Relaxed structures from a DFT study of interstitial F in amorphous In-Ga-Zn oxide (In:Ga:Zn = 5:1:3)

They can include metastable forms and reference structures, such as a clean host or a free molecule. Learned potentials proposed many of the starting structures, and made any amorphous part.

A periodic cell (FGa8In40O96Zn24, charge -1), relaxed in r2SCAN:
169
Lattice="12.8931 0 0 0 12.8931 0 0 0 12.8931" pbc="T T T"
In 9.774 8.466 0.039
O 3.939 3.944 0.123
In 1.151 10.533 0.071
In 5.708 10.148 0.15
O 11.504 1.475 0.399
In 6.337 6.922 0.362
O 1.471 2.628 0.525
Zn 0.181 4.122 0.628
O 8.902 12.656 0.605
O 4.113 6.677 0.72
O 4.684 11.842 0.719
O 1.947 12.366 0.79
Zn 2.777 5.291 1.041
O 0.064 9.16 1.046
O 6.034 1.907 1.095
O 8.295 7.249 1.12
Zn 7.99 1.424 1.267
O 6.966 4.853 1.278
In 9.155 5.036 1.335
In 3.37 2.302 1.367
O 9.387 2.847 1.356
O 0.929 5.731 1.422
O 7.162 10.578 1.573
Zn 0.904 7.608 1.739
O 5.602 8.562 1.652
F 3.041 9.92 1.879
O 10.584 6.406 2.032
O 9.927 9.44 2.009
In 8.891 11.385 2.268
Ga 4.203 7.607 2.386
In 3.496 11.951 2.384
In 11.127 1.88 2.473
O 12.211 3.761 2.452
Zn 11.796 9.539 2.548
O 2.723 3.827 2.776
O 3.802 1.04 2.941
O 2.446 7.641 2.912
O 7.422 0.887 3.143
Zn 5.652 1.589 3.141
In 9.136 7.618 3.119
O 10.048 0.027 3.278
O 0.171 1.221 3.256
In 6.68 4.943 3.342
In 12.108 5.77 3.259
O 5.027 6.18 3.318
In 6.274 9.782 3.312
O 12.506 7.864 3.445
O 8.676 5.345 3.514
In 0.96 3.183 3.684
O 5.166 11.534 3.944
O 5.49 3.372 3.969
Zn 2.673 9.387 3.99
O 2.22 11.297 3.972
Zn 3.828 4.568 4.137
O 4.559 8.693 4.123
O 11.935 10.761 4.136
O 8.183 10.833 4.24
Ga 8.703 1.403 4.321
O 7.324 8.142 4.253
O 10.269 2.427 4.364
O 0.917 5.324 4.538
In 0.477 12.452 4.472
Zn 2.023 6.865 4.654
Ga 5.303 7.19 5.042
O 10.067 8.243 4.994
In 9.435 4.216 5.131
In 10.235 11.85 5.128
O 11.206 5.276 5.184
Zn 6.745 12.142 5.198
In 12.211 8.772 5.31
O 7.845 2.865 5.404
O 1.501 8.595 5.41
O 6.484 5.609 5.492
O 3.675 6.232 5.483
In 3.663 12.076 5.451
O 8.473 0.202 5.739
O 0.73 2.994 5.8
In 8.288 9.308 5.818
O 1.951 0.307 5.861
O 11.893 0.023 6.021
O 3.674 3.574 6.013
In 5.897 3.582 6.097
O 5.242 0.326 6.167
Zn 2.429 2.105 6.419
Zn 10.18 6.791 6.361
In 0.109 5.212 6.523
O 3.663 10.34 6.624
In 12.025 2.062 6.687
O 5.748 7.996 6.711
O 6.769 10.688 6.737
O 9.571 10.76 6.802
O 12.04 7.158 6.95
O 12.579 10.101 6.899
Ga 3.496 5.184 6.998
O 9.047 5.27 6.976
Zn 8.217 1.651 7.068
In 1.757 9.555 7.218
In 7.168 6.422 7.321
Ga 5.268 9.7 7.275
O 10.097 2.25 7.43
O 8.656 7.992 7.459
O 6.377 2.364 7.708
O 1.887 5.645 7.669
Zn 12.715 12.057 7.662
Ga 5.035 1.052 7.843
O 5.178 5.058 7.783
O 12.147 4.018 8.041
Zn 10.938 10.148 7.979
Zn 8.091 11.66 7.973
O 3.279 1.559 8.132
O 12.876 1.204 8.465
O 1.472 11.342 8.497
In 9.993 4.075 8.572
O 8.431 0.57 8.752
Zn 11.591 7.294 8.821
O 2.147 8.426 8.885
O 5.022 9.811 9.124
O 11.334 11.763 9.11
In 1.972 0.363 9.199
In 10.521 0.797 9.235
O 6.901 6.833 9.346
O 5.749 0.39 9.374
O 10.788 8.941 9.427
O 8.031 3.998 9.471
In 8.697 8.664 9.493
O 8.049 10.62 9.624
O 10.284 5.873 9.713
In 2.016 6.341 9.736
In 7.053 2.077 9.832
In 5.404 5.148 9.85
In 0.119 3.209 9.91
Zn 5.442 8.115 9.941
Zn 5.381 11.527 9.978
O 10.847 2.714 10.139
O 2.026 4.19 10.097
O 12.809 6.598 10.108
In 2.391 10.065 10.09
O 4.063 6.686 10.197
O 3.318 11.983 10.33
O 5.222 3.2 10.581
In 8.346 5.727 10.734
Zn 11.577 10.619 10.739
O 1.351 1.573 10.822
O 0.381 9.647 11.046
O 9.856 0.417 11.185
In 3.142 2.901 11.255
Ga 11.312 5.664 11.324
O 8.584 7.758 11.33
In 8.476 11.734 11.395
Ga 0.161 7.872 11.53
O 12.375 4.229 11.738
O 6.48 5.46 11.689
O 6.409 11.786 11.69
O 7.717 2.285 11.847
O 1.81 7.164 11.824
O 5.588 8.45 11.858
O 10.043 10.417 12.024
In 9.905 2.535 12.077
Zn 3.567 7.871 12.124
O 3.023 9.872 12.079
O 9.698 4.81 12.17
O 11.439 7.306 12.245
O 12.542 11.953 12.249
Zn 3.334 12.279 12.212
O 3.893 1.272 12.365
In 6.096 3.58 12.664
Zn 5.716 0.427 12.774
In 0.588 0.897 12.752
Zn 10.768 12.515 12.795

A periodic cell (FGa8In40O96Zn24, charge -1), relaxed in HSE06:
169
Lattice="12.8931 0 0 0 12.8931 0 0 0 12.8931" pbc="T T T"
In 9.755 8.462 0.008
O 3.943 3.928 0.143
In 1.059 10.561 0.056
In 5.741 10.145 0.194
In 6.336 6.92 0.348
O 11.504 1.493 0.397
O 1.456 2.626 0.518
Zn 0.178 4.133 0.638
O 8.898 12.636 0.609
O 4.113 6.705 0.73
O 4.681 11.827 0.697
O 1.921 12.346 0.796
Zn 2.796 5.303 1.031
O 6.064 1.906 1.054
O 8.313 7.241 1.081
O 0.089 9.174 1.095
Zn 8.008 1.423 1.263
O 9.39 2.865 1.316
O 6.947 4.872 1.279
In 9.133 5.044 1.327
In 3.332 2.297 1.364
O 0.955 5.732 1.412
O 7.148 10.598 1.618
O 5.676 8.514 1.676
Zn 0.908 7.601 1.774
F 3.268 9.873 1.933
O 9.926 9.434 1.987
O 10.57 6.376 2.063
In 8.897 11.38 2.273
Ga 4.224 7.622 2.4
In 3.519 11.941 2.373
In 11.122 1.89 2.464
O 12.212 3.768 2.466
Zn 11.785 9.526 2.568
O 2.697 3.782 2.806
O 3.833 1.026 2.888
O 2.463 7.655 2.929
O 7.426 0.912 3.132
Zn 5.663 1.628 3.098
In 9.149 7.627 3.097
O 10.061 0.023 3.258
O 0.154 1.227 3.265
In 6.656 4.977 3.34
In 12.083 5.758 3.294
O 4.985 6.162 3.343
In 6.29 9.761 3.338
O 8.645 5.345 3.509
O 12.507 7.843 3.466
In 0.933 3.179 3.702
O 2.232 11.293 3.937
O 5.513 3.385 3.98
Zn 2.703 9.386 4.009
O 5.175 11.51 3.955
Zn 3.821 4.527 4.146
O 4.592 8.667 4.145
O 11.95 10.766 4.145
O 7.402 8.17 4.234
O 8.216 10.85 4.238
Ga 8.683 1.421 4.319
O 10.216 2.458 4.3
In 0.492 12.453 4.453
O 0.89 5.32 4.56
Zn 1.997 6.864 4.647
O 10.104 8.241 4.988
In 9.412 4.226 5.118
Ga 5.23 7.15 5.088
In 10.253 11.882 5.113
O 11.195 5.246 5.2
Zn 6.758 12.127 5.204
In 12.232 8.777 5.318
O 7.843 2.876 5.433
O 1.513 8.604 5.424
In 3.679 12.053 5.443
O 6.463 5.62 5.507
O 3.627 6.206 5.505
O 8.484 0.216 5.726
O 1.979 0.292 5.811
O 0.731 2.982 5.808
In 8.341 9.32 5.795
O 11.916 0.035 6.007
O 3.683 3.553 6.015
In 5.9 3.595 6.111
O 5.244 0.279 6.196
Zn 10.195 6.78 6.337
Zn 2.436 2.08 6.414
In 0.107 5.204 6.543
O 3.676 10.331 6.624
In 12.062 2.051 6.732
O 5.729 7.978 6.716
O 6.799 10.662 6.715
O 9.599 10.777 6.771
O 12.047 7.142 6.948
O 12.606 10.096 6.901
Ga 3.478 5.148 7.012
O 9.046 5.279 6.969
Zn 8.229 1.661 7.064
In 1.777 9.561 7.225
In 7.179 6.447 7.31
Ga 5.294 9.695 7.266
O 10.129 2.246 7.436
O 8.644 8.013 7.454
O 6.363 2.36 7.706
O 1.88 5.614 7.697
Zn 12.721 12.07 7.664
O 5.154 5.031 7.789
Ga 5.039 1.039 7.851
Zn 10.956 10.163 7.955
Zn 8.113 11.658 7.955
O 3.279 1.527 8.126
O 12.162 4.006 8.061
O 0.022 1.187 8.467
O 1.472 11.351 8.503
In 10.007 4.071 8.562
O 8.424 0.584 8.734
Zn 11.593 7.288 8.819
O 2.14 8.452 8.901
O 5.101 9.812 9.107
O 11.318 11.785 9.095
In 1.981 0.365 9.215
In 10.492 0.8 9.243
O 6.883 6.8 9.329
O 5.744 0.406 9.397
O 10.787 8.945 9.393
O 8.064 3.985 9.457
In 8.709 8.687 9.473
O 8.1 10.638 9.611
O 10.287 5.859 9.707
In 2.017 6.344 9.747
In 7.047 2.093 9.819
In 5.392 5.158 9.844
In 0.122 3.22 9.941
Zn 5.427 8.114 9.952
Zn 5.367 11.53 9.987
O 10.86 2.698 10.143
O 2.018 4.192 10.141
O 12.81 6.599 10.109
In 2.305 10.082 10.112
O 4.056 6.682 10.181
O 3.304 11.963 10.331
O 5.215 3.222 10.59
In 8.337 5.725 10.705
Zn 11.518 10.611 10.71
O 1.349 1.576 10.826
O 0.317 9.648 11.051
O 9.82 0.423 11.181
In 3.147 2.903 11.27
Ga 11.291 5.668 11.327
O 8.584 7.757 11.282
In 8.468 11.732 11.393
Ga 0.148 7.866 11.519
O 12.354 4.24 11.745
O 6.484 5.466 11.682
O 6.417 11.76 11.698
O 7.721 2.32 11.812
O 1.808 7.193 11.797
O 5.553 8.477 11.88
O 10.01 10.398 12.006
In 9.891 2.562 12.06
O 2.92 9.905 12.095
O 9.677 4.829 12.162
O 11.428 7.311 12.242
Zn 3.54 7.923 12.162
O 12.514 11.983 12.238
Zn 3.311 12.247 12.221
O 3.86 1.263 12.369
In 6.104 3.588 12.657
Zn 5.688 0.424 12.759
In 0.583 0.903 12.75
Zn 10.749 12.56 12.788
